Relaxed surfaces of Al3Li (Pm-3m)

Miller indices refer to the conventional cell with roughly a = 4.0 Å. A slab's termination, or an adsorbate's site, needn't be the most stable one. Unless it was free, the lattice is the bulk crystal's, which may come from another functional.

A (111) slab (12 Al and 4 Li atoms), relaxed in RPBE:
16
Lattice="5.7361 0 0 2.8681 4.9676 0 0 0 21.0853" pbc="T T F"
Li 0 0 6.814
Al 4.305 2.485 7.045
Al 7.167 2.485 7.045
Al 5.736 4.964 7.045
Al 1.438 0.83 9.365
Al 4.298 0.83 9.365
Al 2.868 3.307 9.365
Li 5.736 3.312 9.423
Li 2.868 1.656 11.662
Al 5.736 1.661 11.721
Al 4.306 4.137 11.721
Al 7.166 4.137 11.721
Al 2.868 0.003 14.041
Al 1.437 2.482 14.041
Al 4.299 2.482 14.041
Li 0 0 14.271

A (111) slab with O added as an adsorbate (36 Al, 12 Li and 1 O atoms), relaxed in RPBE with the first 24 atoms held:
49
Lattice="8.6042 4.9676 0 0 9.9353 0 0 0 21.0853" pbc="T T F"
Li 0 0 5.564
Li 2.868 4.968 5.564
Li 5.736 9.935 5.564
Al 1.431 2.485 5.795
Al 4.305 2.485 5.795
Al 0 4.964 5.795
Al 5.736 4.964 5.795
Al 1.437 7.453 5.795
Al 4.299 7.453 5.795
Al 7.173 7.453 5.795
Al 2.868 9.932 5.795
Al 7.167 12.421 5.795
Al 1.438 0.83 8.115
Al 2.868 3.307 8.115
Al 1.43 5.798 8.115
Al 4.306 5.798 8.115
Al 7.166 5.798 8.115
Al 0 8.274 8.115
Al 5.736 8.274 8.115
Al 4.298 10.766 8.115
Al 7.174 10.766 8.115
Li 0 3.312 8.173
Li 5.736 3.312 8.173
Li 2.868 8.279 8.173
Li 2.87 1.658 10.385
Li -0.001 6.62 10.385
Al 2.862 6.624 10.446
Li 5.745 6.618 10.433
Al 4.299 9.112 10.446
Al 0 1.649 10.502
Al 1.448 4.149 10.452
Al 7.176 4.143 10.502
Al 4.298 4.164 10.464
Al 1.409 9.122 10.484
Al 7.147 9.099 10.464
Al 5.735 11.574 10.452
Al 1.521 2.501 12.703
Al 1.437 7.431 12.728
Al 4.28 7.464 12.695
Al 2.887 9.943 12.728
Al 7.199 12.336 12.703
Al 4.328 2.512 12.757
Al 8.593 9.899 12.757
Al 5.793 4.949 12.876
Al 7.215 7.412 12.876
Li 2.894 4.981 12.973
Li 5.737 9.906 12.973
Li 0.049 9.907 13.463
O 7.063 5.857 13.784

A (111) slab with O added as an adsorbate (36 Al, 12 Li and 1 O atoms), relaxed in RPBE with the first 24 atoms held:
49
Lattice="8.6042 4.9676 0 0 9.9353 0 0 0 21.0853" pbc="T T F"
Li 0 0 5.564
Li 2.868 4.968 5.564
Li 5.736 9.935 5.564
Al 1.431 2.485 5.795
Al 4.305 2.485 5.795
Al 0 4.964 5.795
Al 5.736 4.964 5.795
Al 1.437 7.453 5.795
Al 4.299 7.453 5.795
Al 7.173 7.453 5.795
Al 2.868 9.932 5.795
Al 7.167 12.421 5.795
Al 1.438 0.83 8.115
Al 2.868 3.307 8.115
Al 1.43 5.798 8.115
Al 4.306 5.798 8.115
Al 7.166 5.798 8.115
Al 0 8.274 8.115
Al 5.736 8.274 8.115
Al 4.298 10.766 8.115
Al 7.174 10.766 8.115
Li 0 3.312 8.173
Li 5.736 3.312 8.173
Li 2.868 8.279 8.173
Li 5.736 6.68 10.405
Li 2.907 11.596 10.43
Al 5.736 11.601 10.409
Li 8.565 11.596 10.43
Al 0.028 1.671 10.515
Al 1.472 4.139 10.456
Al 4.307 4.19 10.492
Al 7.165 4.19 10.492
Al 2.84 6.638 10.515
Al 1.396 9.106 10.456
Al 4.303 9.142 10.509
Al 7.169 9.142 10.509
Al 0.112 4.947 12.731
Al 5.736 5.153 12.745
Al 2.757 9.915 12.731
Al 1.519 2.517 12.796
Al 4.28 2.568 12.812
Al 1.349 7.484 12.796
Al 4.287 7.533 12.796
Al 7.185 7.533 12.796
Al 7.192 12.503 12.812
Li 2.913 5.037 13.051
Li 8.559 5.037 13.051
Li 5.736 9.98 13.36
O 5.736 11.835 13.645

A (111) slab (36 Al and 12 Li atoms), relaxed in RPBE with the first 24 atoms held:
48
Lattice="8.6042 4.9676 0 0 9.9353 0 0 0 21.0853" pbc="T T F"
Li 0 0 5.564
Li 2.868 4.968 5.564
Li 5.736 9.935 5.564
Al 1.431 2.485 5.795
Al 4.305 2.485 5.795
Al 0 4.964 5.795
Al 5.736 4.964 5.795
Al 1.437 7.453 5.795
Al 4.299 7.453 5.795
Al 7.173 7.453 5.795
Al 2.868 9.932 5.795
Al 7.167 12.421 5.795
Al 1.438 0.83 8.115
Al 2.868 3.307 8.115
Al 1.43 5.798 8.115
Al 4.306 5.798 8.115
Al 7.166 5.798 8.115
Al 0 8.274 8.115
Al 5.736 8.274 8.115
Al 4.298 10.766 8.115
Al 7.174 10.766 8.115
Li 0 3.312 8.173
Li 5.736 3.312 8.173
Li 2.868 8.279 8.173
Li 2.869 1.657 10.403
Li -0.001 6.622 10.403
Li 5.734 6.625 10.402
Al -0.001 1.641 10.473
Al 1.446 4.147 10.474
Al 4.289 4.148 10.474
Al 7.182 4.148 10.473
Al 2.867 6.609 10.474
Al 1.421 9.115 10.473
Al 4.314 9.116 10.474
Al 7.157 9.114 10.474
Al 5.736 11.577 10.474
Al 1.443 2.478 12.758
Al 4.293 2.48 12.758
Al 5.736 4.979 12.758
Al 1.423 7.447 12.759
Al 4.31 7.447 12.759
Al 7.16 7.445 12.758
Al 2.867 9.947 12.759
Al 8.603 9.945 12.758
Al 7.18 12.415 12.758
Li -0.001 0 13.023
Li 2.867 4.968 13.01
Li 5.735 9.936 13.01
